Relaxed structures from a DFT study of these cases:
- interstitial F in Al3Nb (I4/mmm)
- off-center F on Al's site in Al3Nb (I4/mmm)
- off-center F on Nb's site in Al3Nb (I4/mmm)

They can include metastable forms and reference structures, such as a clean host or a free molecule. Learned potentials proposed many of the starting structures, and made any amorphous part.

A periodic cell (Al192FNb64), relaxed in r2SCAN:
257
Lattice="0 0 -17.1583 0 -15.3384 8.5792 -15.3384 0 8.5792" pbc="T T T"
Al -0.002 -1.937 -14.994
Al -1.906 -0.026 -14.981
Al 0.001 -3.838 -12.865
Nb -1.92 -1.923 -12.857
Al -7.667 -0.001 -12.867
Al -3.836 -0.005 -12.861
Al -0.002 -9.604 -10.742
Al -1.916 -7.672 -10.726
Al -3.834 -5.755 -10.723
Al 0.001 -5.755 -10.723
Al -5.752 -3.838 -10.724
Al -1.918 -3.838 -10.722
Al -7.668 -1.92 -10.724
Al -3.836 -1.92 -10.722
Al 0.001 -1.92 -10.719
Al -9.581 -0.002 -10.723
Al -5.753 -0.002 -10.725
Al -1.918 -0.001 -10.723
Nb -3.846 -11.493 -8.573
Al -1.918 -9.59 -8.584
Nb -3.834 -7.67 -8.58
Nb 0.001 -7.677 -8.581
Al -5.752 -5.754 -8.581
Al -1.916 -5.757 -8.582
Nb -11.5 -3.838 -8.574
Nb -7.669 -3.838 -8.579
Nb -3.834 -3.836 -8.577
Nb -0.001 -3.835 -8.574
Al -13.417 -1.921 -8.562
Al -9.581 -1.921 -8.575
Al -5.755 -1.921 -8.586
Al -1.919 -1.919 -8.585
Nb -11.485 -0.002 -8.573
Nb -7.667 -0.001 -8.581
Nb -3.839 -0.002 -8.587
Nb 0.001 -0.001 -8.58
Nb -15.314 -0.024 -8.472
Al -1.952 -13.386 -8.422
Al -3.851 -13.419 -6.412
Al -5.756 -11.5 -6.433
Al -1.919 -11.487 -6.412
Al -7.669 -9.584 -6.436
Al -3.839 -9.582 -6.433
Al -9.584 -7.668 -6.436
Al -5.754 -7.669 -6.436
Al -1.917 -7.672 -6.435
Al -11.5 -5.753 -6.433
Al -7.67 -5.754 -6.436
Al -3.836 -5.758 -6.437
Al 0.001 -5.757 -6.434
Al -13.417 -3.843 -6.426
Al -9.586 -3.838 -6.433
Al -5.757 -3.841 -6.438
Al -1.919 -3.842 -6.435
Al -11.496 -1.921 -6.426
Al -7.671 -1.922 -6.434
Al -3.844 -1.925 -6.448
Al -0.003 -1.923 -6.443
Al -9.584 0 -6.433
Nb -9.582 -13.42 -4.29
Nb -5.752 -13.422 -4.29
Nb -1.917 -13.421 -4.286
Al -7.667 -11.502 -4.29
Al -3.838 -11.5 -4.284
Nb -13.411 -9.578 -4.297
Nb -9.582 -9.582 -4.292
Nb -5.754 -9.585 -4.29
Nb -1.917 -9.586 -4.29
Al -11.5 -7.664 -4.295
Al -7.669 -7.669 -4.294
Al -3.836 -7.671 -4.29
Al 0.001 -7.671 -4.287
Nb -13.42 -5.753 -4.287
Nb -9.586 -5.753 -4.289
Nb -5.756 -5.757 -4.292
Nb -1.918 -5.756 -4.29
Al -11.501 -3.837 -4.284
Al -7.674 -3.839 -4.295
Al -3.842 -3.847 -4.307
Nb -13.416 -1.922 -4.278
Nb -9.585 -1.918 -4.287
Nb -5.76 -1.927 -4.297
Nb -1.928 -1.916 -4.273
Al -15.334 -0.004 -4.275
Al -11.501 -0.001 -4.286
Al -7.672 0 -4.291
Al -2.226 -0.099 -2.259
Al -11.482 -13.412 -2.141
Al -7.669 -13.42 -2.146
Al -3.838 -13.42 -2.147
Al 0.001 -13.42 -2.144
Al -9.58 -11.498 -2.146
Al -5.755 -11.5 -2.147
Al -1.918 -11.501 -2.147
Al -13.325 -11.428 -2.143
Al -11.472 -9.555 -2.145
Al -7.669 -9.583 -2.146
Al -3.838 -9.584 -2.147
Al 0.002 -9.585 -2.145
Al -13.422 -7.673 -2.144
Al -9.579 -7.66 -2.145
Al -5.755 -7.669 -2.146
Al -1.918 -7.67 -2.146
Al -11.504 -5.753 -2.143
Al -7.678 -5.759 -2.145
Al -3.84 -5.759 -2.146
Al -5.783 -3.866 -2.145
Al -1.926 -3.856 -2.141
Al -13.419 -3.836 -2.142
Al -9.585 -3.834 -2.143
Al -3.91 -2.013 -2.143
Al -11.502 -1.919 -2.142
Al -7.666 -1.916 -2.144
Al -13.418 -0.001 -2.14
Al -9.584 -0.001 -2.144
Al -13.416 -13.418 -0.032
Al -9.58 -13.419 0.003
Al -5.755 -13.418 -0.007
Al -1.922 -13.417 -0.017
Nb -15.332 -11.509 0.001
Nb -11.493 -11.498 0.003
Nb -7.67 -11.5 -0.003
Nb -3.842 -11.496 -0.013
Al -13.415 -9.583 0.014
Al -9.582 -9.581 0.005
Al -5.757 -9.581 -0.004
Al -1.921 -9.583 -0.007
Nb -11.502 -7.667 0.002
Nb -7.672 -7.666 0
Nb -3.838 -7.668 -0.003
Nb 0.001 -7.671 -0.002
Al -13.421 -5.753 0
Al -5.757 -5.756 0.005
Al -1.919 -5.759 0.003
Al -9.588 -5.75 0.004
Nb -11.504 -3.835 0.004
Nb -7.672 -3.837 0.002
Nb -3.841 -3.845 0.003
Al -13.419 -1.919 -0.002
Al -9.585 -1.917 0
Al -5.755 -1.923 0.014
Al -1.92 -1.923 -0.032
Nb -11.503 0.001 0.005
Nb -7.662 -0.001 -0.002
Nb -3.83 -0.006 0.001
Al -5.768 -15.335 2.126
Al -1.928 -15.332 2.117
Al -11.5 -13.419 2.149
Al -7.672 -13.417 2.144
Al -3.844 -13.401 2.124
Al -0.006 -13.41 2.117
Al -13.413 -11.505 2.148
Al -9.585 -11.501 2.147
Al -5.762 -11.496 2.136
Al -1.938 -11.494 2.124
Al -15.333 -9.586 2.149
Al -11.501 -9.583 2.149
Al -7.672 -9.581 2.144
Al -3.843 -9.576 2.136
Al -0.003 -9.57 2.126
Al -13.418 -7.669 2.147
Al -9.587 -7.666 2.147
Al -5.757 -7.666 2.144
Al -1.922 -7.666 2.144
Al -11.503 -5.751 2.146
Al -7.672 -5.751 2.147
Al -3.837 -5.753 2.147
Al 0 -5.754 2.146
Al -13.419 -3.836 2.149
Al -9.587 -3.835 2.146
Al -5.755 -3.838 2.149
Al -1.919 -3.838 2.149
Al -11.503 -1.919 2.149
Al -7.67 -1.92 2.147
Al -3.833 -1.925 2.148
Al -9.581 -0.001 2.146
Al -5.752 -0.005 2.149
Al -13.401 -15.336 2.165
Al -15.313 -13.433 2.177
Al -3.866 -15.327 4.171
Al -0.008 -15.33 4.178
Nb -1.963 -13.376 4.217
Al -0.011 -11.472 4.171
Nb -13.415 -13.418 4.301
Nb -9.586 -13.42 4.291
Nb -5.765 -13.414 4.28
Al -15.334 -11.502 4.297
Al -11.5 -11.502 4.292
Al -7.674 -11.499 4.288
Al -3.855 -11.484 4.264
Nb -13.418 -9.586 4.291
Nb -9.587 -9.584 4.29
Nb -5.761 -9.578 4.287
Nb -1.925 -9.573 4.28
Al -11.502 -7.669 4.291
Al -7.673 -7.666 4.29
Al -3.839 -7.665 4.288
Al 0 -7.666 4.288
Nb -13.419 -5.756 4.29
Nb -9.587 -5.751 4.291
Nb -5.754 -5.751 4.29
Nb -1.918 -5.752 4.291
Al -15.337 -3.846 4.284
Al -11.505 -3.834 4.286
Al -7.669 -3.837 4.291
Al -3.836 -3.838 4.292
Nb -13.426 -1.913 4.302
Nb -9.583 -1.919 4.29
Nb -5.753 -1.92 4.291
Al -11.493 -0.002 4.284
Al -5.735 -15.337 6.416
Al -11.5 -13.421 6.437
Al -7.666 -13.423 6.432
Al -3.84 -13.386 6.426
Al -13.418 -11.502 6.436
Al -9.584 -11.504 6.435
Al -5.761 -11.496 6.43
Al -1.952 -11.498 6.426
Al -11.5 -9.586 6.434
Al -7.672 -9.583 6.434
Al -3.842 -9.577 6.43
Al -13.418 -7.67 6.435
Al -9.585 -7.67 6.435
Al -5.755 -7.667 6.434
Al -15.336 -5.757 6.436
Al -11.497 -5.758 6.436
Al -7.669 -5.753 6.435
Al -13.405 -3.855 6.441
Al -9.581 -3.841 6.436
Al -15.314 -2.005 6.434
Al -11.484 -1.934 6.441
Al -13.334 -0.024 6.434
F -0.637 -14.702 6.726
Al -13.42 -13.42 8.573
Al -9.582 -13.422 8.576
Al -5.749 -13.42 8.574
Nb -15.336 -11.499 8.571
Nb -11.502 -11.505 8.581
Nb -7.668 -11.504 8.579
Al -13.417 -9.583 8.572
Al -9.585 -9.587 8.577
Al -5.755 -9.583 8.581
Nb -11.5 -7.67 8.579
Nb -7.67 -7.669 8.579
Al -13.417 -5.758 8.584
Al -9.585 -5.754 8.581
Nb -15.336 -3.853 8.586
Al -13.416 -15.335 10.715
Al -11.497 -13.419 10.723
Al -7.666 -13.422 10.723
Al -13.413 -11.494 10.71
Al -9.58 -11.503 10.721
Al -11.497 -9.581 10.72
Al -13.416 -7.668 10.724
Nb -13.422 -13.41 12.886
Al -11.491 -11.496 12.852
Al -15.239 -13.113 14.899

A periodic cell (Al191FNb64), relaxed in r2SCAN:
256
Lattice="0 0 -17.1583 0 -15.3384 8.5792 -15.3384 0 8.5792" pbc="T T T"
Al -0.005 -1.91 -15.02
Al -0.001 -3.832 -12.877
Nb -1.917 -1.915 -12.87
Al -3.838 -0.003 -12.885
Al -1.917 -7.671 -10.728
Al -3.833 -5.749 -10.726
Al -0.002 -5.749 -10.726
Al -5.751 -3.833 -10.725
Al -1.917 -3.831 -10.727
Al -7.67 -1.92 -10.722
Al -3.833 -1.916 -10.727
Al -0.002 -1.916 -10.727
Al -9.587 -0.001 -10.721
Al -5.753 -0.003 -10.723
Al -1.917 0 -10.733
Al -5.764 -9.566 -8.574
Al -1.917 -9.588 -8.612
Nb -3.838 -7.655 -8.583
Al -5.752 -5.747 -8.58
Al -1.917 -5.748 -8.581
Nb -7.668 -3.835 -8.579
Nb -3.835 -3.832 -8.58
Nb 0 -3.832 -8.58
Al -9.584 -1.92 -8.579
Al -5.749 -1.915 -8.577
Al -1.917 -1.916 -8.576
Nb -15.282 -0.042 -8.576
Nb -11.49 -0.002 -8.578
Nb -7.667 -0.001 -8.577
F -1.917 -12.45 -8.044
Al -1.917 -15.29 -6.513
Al -3.811 -9.603 -6.458
Al -0.023 -9.603 -6.458
Al -3.913 -13.465 -6.419
Al -5.76 -11.498 -6.438
Al -1.917 -11.524 -6.406
Al -7.672 -9.585 -6.434
Al -9.587 -7.667 -6.436
Al -5.745 -7.671 -6.436
Al -1.917 -7.666 -6.439
Al -11.505 -5.75 -6.436
Al -7.666 -5.753 -6.434
Al -3.833 -5.748 -6.436
Al -0.001 -5.748 -6.436
Al -13.423 -3.834 -6.435
Al -9.581 -3.839 -6.434
Al -5.749 -3.832 -6.433
Al -1.917 -3.831 -6.432
Al -11.492 -1.927 -6.433
Al -7.666 -1.917 -6.433
Al -3.832 -1.913 -6.428
Al -0.003 -1.913 -6.428
Al -13.395 -0.027 -6.435
Al -9.583 0 -6.433
Al -5.747 0.001 -6.428
Nb -5.767 -13.427 -4.275
Nb -1.917 -13.414 -4.329
Al -11.504 -11.503 -4.286
Al -7.671 -11.503 -4.29
Al -3.841 -11.508 -4.311
Nb -9.586 -9.585 -4.29
Nb -5.75 -9.587 -4.293
Nb -1.917 -9.582 -4.278
Al -11.502 -7.667 -4.294
Al -7.667 -7.67 -4.291
Al -3.832 -7.669 -4.298
Al -0.002 -7.669 -4.298
Nb -13.42 -5.752 -4.291
Nb -9.584 -5.753 -4.29
Nb -5.751 -5.754 -4.29
Nb -1.917 -5.75 -4.291
Al -11.501 -3.837 -4.288
Al -7.667 -3.836 -4.288
Al -3.834 -3.832 -4.283
Al -0.001 -3.832 -4.283
Nb -13.414 -1.924 -4.284
Nb -9.583 -1.921 -4.288
Nb -5.753 -1.919 -4.29
Nb -1.917 -1.918 -4.288
Al -15.335 -0.003 -4.306
Al -11.497 -0.006 -4.287
Al -7.666 0 -4.283
Al -1.917 -11.506 -2.153
Al -11.505 -13.422 -2.142
Al -7.671 -13.423 -2.141
Al -3.837 -13.422 -2.147
Al -13.417 -11.5 -2.139
Al -9.588 -11.505 -2.143
Al -5.752 -11.504 -2.145
Al -15.324 -9.589 -2.138
Al -11.502 -9.583 -2.148
Al -7.668 -9.587 -2.145
Al -3.834 -9.591 -2.148
Al -0.001 -9.591 -2.148
Al -13.419 -7.664 -2.147
Al -9.585 -7.668 -2.146
Al -5.749 -7.671 -2.147
Al -1.917 -7.673 -2.149
Al -11.502 -5.751 -2.146
Al -7.667 -5.752 -2.145
Al -3.832 -5.752 -2.145
Al -0.003 -5.752 -2.145
Al -13.422 -3.833 -2.146
Al -9.585 -3.836 -2.144
Al -5.749 -3.835 -2.144
Al -1.917 -3.83 -2.14
Al -11.503 -1.92 -2.143
Al -7.67 -1.919 -2.144
Al -3.831 -1.914 -2.134
Al -0.004 -1.914 -2.134
Al -13.42 -0.003 -2.144
Al -9.586 -0.001 -2.142
Al -5.754 -0.003 -2.138
Nb -3.832 -15.337 -0.001
Nb -0.002 -15.337 -0.001
Al -13.435 -13.441 -0.003
Al -9.585 -13.422 0.001
Al -5.751 -13.422 0.003
Al -1.917 -13.421 -0.003
Nb -15.274 -11.502 -0.013
Nb -11.508 -11.506 0.001
Nb -7.671 -11.503 0.001
Nb -3.834 -11.506 -0.002
Nb -0.001 -11.506 -0.002
Al -13.409 -9.566 0.005
Al -9.587 -9.586 0.001
Al -5.75 -9.588 -0.002
Al -1.917 -9.587 -0.003
Nb -15.335 -7.655 -0.004
Nb -11.499 -7.662 0
Nb -7.669 -7.669 -0.001
Nb -3.835 -7.671 -0.002
Nb 0 -7.671 -0.002
Al -9.586 -5.751 -0.001
Al -5.75 -5.751 -0.001
Al -13.421 -5.747 -0.001
Al -1.917 -5.75 -0.002
Nb -11.505 -3.835 0.001
Nb -7.673 -3.839 0
Nb -3.831 -3.84 0
Nb -0.003 -3.84 0
Al -13.424 -1.915 0.002
Al -9.589 -1.92 0
Al -5.756 -1.923 -0.002
Al -1.917 -1.874 0.006
Nb -11.506 -0.001 0.002
Nb -7.683 -0.002 0.002
Nb -3.891 -0.042 0.003
Al -11.503 -13.423 2.145
Al -7.667 -13.421 2.148
Al -13.413 -11.498 2.141
Al -9.587 -11.505 2.145
Al -5.751 -11.504 2.147
Al -1.917 -11.503 2.146
Al -11.501 -9.585 2.145
Al -7.669 -9.587 2.144
Al -3.835 -9.586 2.144
Al 0 -9.586 2.144
Al -13.428 -7.671 2.143
Al -9.586 -7.667 2.144
Al -5.752 -7.669 2.143
Al -1.917 -7.67 2.142
Al -11.507 -5.753 2.145
Al -7.668 -5.75 2.144
Al -3.833 -5.751 2.141
Al -0.001 -5.751 2.141
Al -13.424 -3.832 2.146
Al -9.592 -3.839 2.145
Al -5.749 -3.834 2.144
Al -1.917 -3.83 2.14
Al -11.507 -1.917 2.147
Al -7.681 -1.927 2.146
Al -3.83 -1.91 2.138
Al -9.59 0 2.146
Al -5.778 -0.027 2.145
Al -1.917 -15.336 2.156
Al -15.26 -13.465 2.16
Al -3.833 -13.422 2.152
Al -0.002 -13.422 2.152
Al -13.426 0.001 2.151
Al -3.829 -15.333 4.33
Al -0.006 -15.333 4.33
Nb -13.406 -13.427 4.304
Nb -9.585 -13.421 4.291
Nb -5.753 -13.419 4.29
Nb -1.917 -13.416 4.3
Al -15.332 -11.508 4.268
Al -11.502 -11.503 4.289
Al -7.669 -11.503 4.293
Al -3.836 -11.501 4.301
Al 0.001 -11.501 4.301
Nb -13.422 -9.587 4.286
Nb -9.587 -9.585 4.289
Nb -5.757 -9.581 4.284
Nb -1.917 -9.579 4.279
Al -11.506 -7.67 4.288
Al -7.671 -7.667 4.286
Al -3.837 -7.668 4.288
Nb -13.422 -5.754 4.289
Nb -9.589 -5.753 4.289
Nb -5.753 -5.752 4.288
Nb -1.917 -5.751 4.288
Al -11.506 -3.836 4.291
Al -7.672 -3.837 4.291
Al -3.834 -3.832 4.281
Nb -13.42 -1.919 4.289
Nb -9.59 -1.921 4.291
Nb -5.759 -1.924 4.295
Al -11.507 0 4.296
Al -7.676 -0.006 4.292
Al -15.336 -13.422 6.432
Al -11.502 -13.423 6.438
Al -7.668 -13.422 6.437
Al -13.421 -11.504 6.434
Al -9.585 -11.505 6.436
Al -5.756 -11.5 6.44
Al -1.917 -11.478 6.41
Al -11.504 -9.587 6.434
Al -7.671 -9.583 6.432
Al -3.849 -9.589 6.441
Al -13.424 -7.671 6.433
Al -9.588 -7.668 6.434
Al -5.754 -7.664 6.432
Al -11.506 -5.752 6.434
Al -7.67 -5.751 6.433
Al -13.424 -3.835 6.435
Al -9.588 -3.836 6.435
Al -11.503 -1.919 6.435
Al -13.419 -0.003 6.441
Al -1.917 -15.31 6.511
Al -3.819 -13.419 6.476
Al -0.016 -13.419 6.476
Al -13.422 -13.422 8.582
Al -9.588 -13.422 8.581
Al -5.738 -13.441 8.576
Nb -11.502 -11.503 8.58
Nb -7.665 -11.506 8.58
Nb -3.899 -11.502 8.566
Al -13.423 -9.588 8.578
Al -9.586 -9.586 8.58
Nb -11.504 -7.669 8.578
Nb -7.674 -7.662 8.579
Al -13.423 -5.751 8.578
Al -9.587 -5.751 8.578
Nb -11.5 -3.839 8.58
Al -13.417 -1.923 8.577
Al -11.506 -13.421 10.727
Al -7.67 -13.423 10.725
Al -13.422 -11.504 10.726
Al -9.586 -11.505 10.724
Al -11.504 -9.587 10.723
Al -13.421 -7.669 10.722
Nb -13.42 -13.419 12.869
Nb -9.588 -13.421 12.871
Nb -13.416 -9.581 12.863
Al -15.336 -7.668 12.867

A periodic cell (Al191FNb64), relaxed in r2SCAN:
256
Lattice="0 0 -17.1583 0 -15.3384 8.5792 -15.3384 0 8.5792" pbc="T T T"
Al -0.003 -7.672 -12.86
Al -0.001 -3.834 -12.867
Nb -1.914 -1.913 -12.876
Al -0.009 -9.601 -10.711
Al -1.918 -7.671 -10.723
Al -3.834 -5.753 -10.725
Al -0.002 -5.752 -10.723
Al -5.751 -3.836 -10.728
Al -1.918 -3.834 -10.728
Al -7.669 -1.918 -10.727
Al -3.836 -1.916 -10.731
Al -0.001 -1.915 -10.726
Al -5.752 0 -10.729
Al -1.917 -9.584 -8.583
Nb -3.834 -7.669 -8.579
Nb -0.001 -7.659 -8.576
Al -9.585 -5.757 -8.575
Al -5.751 -5.756 -8.582
Al -1.919 -5.751 -8.579
Nb -11.501 -3.839 -8.576
Nb -7.669 -3.839 -8.581
Nb -3.837 -3.836 -8.584
Nb 0 -3.832 -8.58
Al -13.429 -1.915 -8.571
Al -9.585 -1.919 -8.572
Al -5.756 -1.919 -8.585
Al -1.921 -1.918 -8.584
Nb -7.674 0.001 -8.583
Nb -3.842 -0.004 -8.592
Nb 0.001 0 -8.58
Al -1.906 -15.328 -6.461
Al -1.94 -0.001 -6.454
Al -3.825 -13.417 -6.447
Al -0.008 -13.399 -6.43
Al -5.748 -11.505 -6.437
Al -1.915 -11.498 -6.437
Al -7.668 -9.589 -6.434
Al -3.834 -9.586 -6.435
Al -0.002 -9.581 -6.429
Al -9.59 -7.675 -6.431
Al -5.752 -7.672 -6.435
Al -1.919 -7.668 -6.433
Al -11.505 -5.756 -6.432
Al -7.671 -5.757 -6.434
Al -3.837 -5.755 -6.436
Al -0.003 -5.751 -6.433
Al -13.423 -3.838 -6.434
Al -9.587 -3.838 -6.433
Al -5.757 -3.839 -6.437
Al -1.925 -3.837 -6.436
Al -15.334 -1.921 -6.437
Al -11.507 -1.919 -6.435
Al -7.67 -1.919 -6.436
Al -3.844 -1.924 -6.441
Al -0.01 -1.924 -6.448
Al -13.428 -0.005 -6.435
Al -5.759 0 -6.44
Al -0.054 -0.016 -4.376
Al -3.834 -15.336 -4.301
Al 0 -15.336 -4.292
Nb -9.583 -13.418 -4.291
Nb -5.751 -13.42 -4.293
Nb -1.914 -13.423 -4.292
Al -7.668 -11.502 -4.291
Al -3.832 -11.504 -4.298
Al -0.001 -11.498 -4.282
Nb -13.43 -9.584 -4.283
Nb -9.591 -9.591 -4.289
Nb -5.753 -9.586 -4.29
Nb -1.92 -9.582 -4.282
Al -11.508 -7.673 -4.284
Al -7.672 -7.671 -4.29
Al -3.837 -7.668 -4.289
Al -0.001 -7.668 -4.289
Nb -13.423 -5.75 -4.288
Nb -9.589 -5.753 -4.289
Nb -5.756 -5.753 -4.29
Nb -1.919 -5.752 -4.289
Al -11.505 -3.835 -4.289
Al -7.673 -3.836 -4.289
Al -3.841 -3.837 -4.293
Al -0.005 -3.836 -4.288
Nb -13.421 -1.915 -4.292
Nb -9.59 -1.917 -4.291
Nb -5.762 -1.921 -4.294
Nb -1.933 -1.932 -4.304
Al -11.504 0 -4.288
Al -7.672 0 -4.289
Al -3.854 -0.008 -4.303
Al -9.586 -15.336 -2.152
Al -3.837 -13.42 -2.15
Al -0.021 -1.934 -2.152
Al -1.919 -15.337 -2.149
Al -11.487 -13.4 -2.137
Al -7.668 -13.418 -2.147
Al -0.001 -13.421 -2.145
Al -13.461 -11.496 -2.106
Al -9.582 -11.495 -2.143
Al -5.752 -11.502 -2.147
Al -1.92 -11.501 -2.145
Al -11.516 -9.594 -2.14
Al -7.668 -9.584 -2.145
Al -3.835 -9.586 -2.145
Al -0.001 -9.584 -2.14
Al -13.426 -7.67 -2.141
Al -9.59 -7.671 -2.144
Al -5.753 -7.668 -2.145
Al -1.919 -7.67 -2.143
Al -11.505 -5.752 -2.144
Al -7.669 -5.752 -2.145
Al -3.837 -5.753 -2.145
Al -0.003 -5.753 -2.142
Al -13.422 -3.834 -2.145
Al -9.587 -3.834 -2.145
Al -5.75 -3.831 -2.146
Al -1.926 -3.839 -2.146
Al -11.504 -1.917 -2.145
Al -7.669 -1.916 -2.146
Al -3.827 -1.905 -2.15
Al -9.587 0.001 -2.144
Nb -11.514 -15.334 -0.012
Al -9.585 -13.416 -0.001
Al -5.754 -13.42 0
Al -1.923 -13.42 -0.007
Nb -11.489 -11.488 0.015
Nb -7.669 -11.502 -0.001
Nb -3.839 -11.501 -0.007
Al -13.413 -9.567 0.014
Al -9.584 -9.58 0.004
Al -5.753 -9.584 -0.001
Al -1.917 -9.589 0.008
Nb -11.5 -7.659 0.004
Nb -7.668 -7.665 0
Nb -3.835 -7.668 0
Nb -0.001 -7.67 0.003
Al -1.919 -5.753 0.002
Al -13.421 -5.749 -0.001
Al -9.585 -5.748 -0.001
Al -5.75 -5.749 0
Nb -11.505 -3.831 0.002
Nb -7.668 -3.832 -0.001
Nb -3.83 -3.83 -0.001
Nb -0.003 -3.838 0.001
Al -13.422 -1.917 -0.001
Al -9.586 -1.916 0
Al -5.748 -1.913 -0.005
Al -1.908 -1.896 -0.018
Nb -11.506 0 0.003
Al -13.405 -13.367 0.086
Nb -15.327 -11.455 0.062
Al -9.588 -15.337 2.145
Al -7.67 -13.418 2.143
Al -3.84 -13.419 2.14
Al -0.022 -13.413 2.14
Al -9.584 -11.496 2.147
Al -5.753 -11.502 2.144
Al -1.923 -11.506 2.148
Al -7.666 -9.584 2.146
Al -3.835 -9.587 2.145
Al -9.582 -7.664 2.148
Al -5.749 -7.669 2.146
Al -1.916 -7.673 2.147
Al -11.502 -5.751 2.146
Al -7.664 -5.75 2.145
Al -3.832 -5.753 2.145
Al -0.003 -5.755 2.146
Al -13.423 -3.834 2.145
Al -9.583 -3.834 2.144
Al -5.746 -3.831 2.141
Al -1.917 -3.831 2.141
Al -11.502 -1.914 2.145
Al -7.665 -1.916 2.142
Al -3.83 -1.909 2.136
Al -11.497 -13.411 2.158
Al -13.42 -11.481 2.164
Al -11.497 -9.577 2.152
Al -0.004 -9.596 2.157
Al -13.421 -7.662 2.151
Nb -1.966 -13.432 4.228
Nb -13.421 -13.422 4.291
Nb -9.589 -13.421 4.29
Nb -5.762 -13.42 4.286
Al -11.504 -11.5 4.295
Al -7.67 -11.502 4.29
Al -3.837 -11.504 4.293
Nb -13.417 -9.579 4.302
Nb -9.585 -9.584 4.294
Nb -5.752 -9.587 4.289
Nb -1.915 -9.588 4.288
Al -11.502 -7.665 4.295
Al -7.665 -7.67 4.292
Al -3.831 -7.675 4.296
Nb -9.583 -5.752 4.291
Nb -5.748 -5.753 4.289
Nb -1.917 -5.751 4.289
Nb -13.422 -5.747 4.294
Al -11.502 -3.836 4.283
Al -7.664 -3.836 4.285
Al -3.832 -3.832 4.285
Nb -13.426 -1.907 4.302
Nb -9.582 -1.92 4.287
Nb -5.75 -1.916 4.285
Al -7.667 0.001 4.285
Al -0.02 -11.535 4.351
Al -13.424 -15.336 6.434
Al -5.751 -15.334 6.43
Al -1.925 -15.299 6.396
Al -11.506 -13.42 6.437
Al -7.669 -13.419 6.434
Al -3.82 -13.412 6.422
Al -1.821 -11.6 6.434
Al -13.423 -11.502 6.438
Al -9.587 -11.503 6.438
Al -5.75 -11.503 6.434
Al -11.505 -9.585 6.441
Al -7.668 -9.587 6.436
Al -3.799 -9.622 6.434
Al -13.422 -7.669 6.44
Al -9.585 -7.67 6.438
Al -5.737 -7.685 6.434
Al -11.503 -5.752 6.437
Al -7.657 -5.764 6.434
Al -9.565 -3.856 6.434
Al -13.423 -3.835 6.442
Al -11.447 -1.974 6.434
Al -13.295 -0.126 6.434
Al -1.886 -13.401 8.518
Nb -7.671 -15.337 8.577
Nb -3.837 -15.33 8.573
Al -13.424 -13.421 8.581
Al -9.587 -13.42 8.578
Al -5.749 -13.418 8.571
Nb -15.336 -11.507 8.582
Nb -11.508 -11.507 8.586
Nb -7.67 -11.504 8.579
Nb -3.833 -11.506 8.581
Al -13.424 -9.587 8.59
Al -9.589 -9.589 8.584
Al -5.747 -9.59 8.573
Nb -11.505 -7.671 8.583
Nb -7.668 -7.673 8.58
Al -13.422 -5.754 8.583
Al -13.416 -15.331 10.724
Al -9.583 -15.337 10.724
Al -5.748 -15.333 10.717
Al -11.5 -13.425 10.727
Al -7.666 -13.418 10.722
Al -9.59 -11.504 10.728
Al -11.512 -9.591 10.733
Al -13.426 -7.673 10.731
Al -13.431 -11.515 10.75
Al -11.507 -15.331 12.861
Nb -13.444 -13.44 12.914
Al -11.525 -11.513 12.887
F -14.566 -14.193 15.014
Nb -15.319 -15.316 17.113
